Relaxed crystal structures

CuMg2AlTe4 (I-4), relaxed in HSEsol:
{"group": "I-4", "cell": {"a": 6.229, "c": 12.294}, "sites": [["Cu", "2a", 0, 0, 0], ["Mg", "2b", 0, 0, 0.5], ["Al", "2c", 0, 0.5, 0.25], ["Mg", "2d", 0, 0.5, 0.75], ["Te", "8g", 0.2252, 0.2492, 0.1232]]}

CuMg2ScTe4 (I-4), relaxed in r2SCAN+rVV10:
{"group": "I-4", "cell": {"a": 6.337, "c": 12.63}, "sites": [["Cu", "2a", 0, 0, 0], ["Mg", "2b", 0, 0, 0.5], ["Sc", "2c", 0, 0.5, 0.25], ["Mg", "2d", 0, 0.5, 0.75], ["Te", "8g", 0.237, 0.2373, 0.1189]]}

CsCuAl2Te4 (Ima2), relaxed in r2SCAN+rVV10:
{"group": "Ima2", "cell": {"a": 16.56, "b": 6.461, "c": 11.018}, "sites": [["Cs", "4b", 0.25, 0.7512, 0.125], ["Cu", "4a", 0, 0, 0.0101], ["Al", "4a", 0, 0, 0.2565], ["Al", "4a", 0, 0, 0.7452], ["Te", "8c", 0.0975, 0.2453, 0.1301], ["Te", "8c", 0.0929, 0.7559, 0.8761]]}

CuMg3AlTe5 (P1), relaxed in r2SCAN+rVV10:
{"group": "P1", "cell": {"a": 7.698, "b": 7.64, "c": 6.279, "alpha": 65.78, "beta": 65.91, "gamma": 80.11}, "sites": [["Cu", "1a", 0, 0, 0], ["Al", "1a", 0.1874, 0.6056, 0.5943], ["Mg", "1a", 0.3888, 0.1978, 0.2128], ["Mg", "1a", 0.5964, 0.8077, 0.7909], ["Mg", "1a", 0.8032, 0.4017, 0.3821], ["Te", "1a", 0.2788, 0.8945, 0.1573], ["Te", "1a", 0.4816, 0.5025, 0.7379], ["Te", "1a", 0.7097, 0.098, 0.3244], ["Te", "1a", 0.9125, 0.7194, 0.9296], ["Te", "1a", 0.0888, 0.2997, 0.5794]]}

CuMg3AlTe5 (P21), relaxed in r2SCAN+rVV10:
{"group": "P2_1", "cell": {"a": 11.7, "b": 7.252, "c": 7.677, "beta": 109.05}, "sites": [["Cu", "2a", 0.8083, 0, 0.7459], ["Al", "2a", 0.1944, -0.0008, 0.9327], ["Mg", "2a", 0.6023, -0.0115, 0.142], ["Mg", "2a", 0.0013, -0.0011, 0.3273], ["Mg", "2a", 0.4009, 0.0061, 0.52], ["Te", "2a", 0.8, 0.3565, 0.7516], ["Te", "2a", 0.1999, 0.3611, 0.9477], ["Te", "2a", 0.6109, 0.3782, 0.1364], ["Te", "2a", 0.0009, 0.3853, 0.3243], ["Te", "2a", 0.3834, 0.3843, 0.5096]]}

CuMg3AlTe5 (C222), relaxed in r2SCAN+rVV10:
{"group": "C222", "cell": {"a": 31.578, "b": 6.237, "c": 6.233}, "sites": [["Mg", "2a", 0, 0, 0], ["Mg", "2c", 0.5, 0, 0.5], ["Mg", "4e", 0.6055, 0, 0], ["Mg", "4f", 0.1067, 0, 0.5], ["Cu", "4e", 0.2048, 0, 0], ["Al", "4f", 0.7046, 0, 0.5], ["Te", "8l", 0.0531, 0.2481, 0.2503], ["Te", "8l", 0.1595, 0.7504, 0.2454], ["Te", "4k", 0.25, 0.25, 0.2421]]}

CuMg3AlTe5 (P3m1), relaxed in r2SCAN+rVV10:
{"group": "P3m1", "cell": {"a": 4.223, "c": 17.203}, "sites": [["Te", "1a", 0, 0, 0], ["Al", "1a", 0, 0, 0.1464], ["Te", "1b", "1/3", "2/3", 0.2149], ["Cu", "1b", "1/3", "2/3", 0.3664], ["Te", "1c", "2/3", "1/3", 0.4128], ["Mg", "1a", 0, 0, 0.5139], ["Te", "1b", "1/3", "2/3", 0.6134], ["Mg", "1a", 0, 0, 0.712], ["Te", "1c", "2/3", "1/3", 0.8112], ["Mg", "1b", "1/3", "2/3", 0.9111]]}

CuMg3AlTe5 (P3m1), no spin, relaxed in r2SCAN+rVV10:
{"group": "P3m1", "cell": {"a": 4.235, "c": 17.316}, "sites": [["Te", "1a", 0, 0, 0], ["Al", "1a", 0, 0, 0.1469], ["Te", "1b", "1/3", "2/3", 0.2134], ["Cu", "1b", "1/3", "2/3", 0.458], ["Te", "1c", "2/3", "1/3", 0.4088], ["Mg", "1a", 0, 0, 0.5184], ["Te", "1b", "1/3", "2/3", 0.6177], ["Mg", "1a", 0, 0, 0.7179], ["Te", "1c", "2/3", "1/3", 0.8117], ["Mg", "1b", "1/3", "2/3", 0.9159]]}
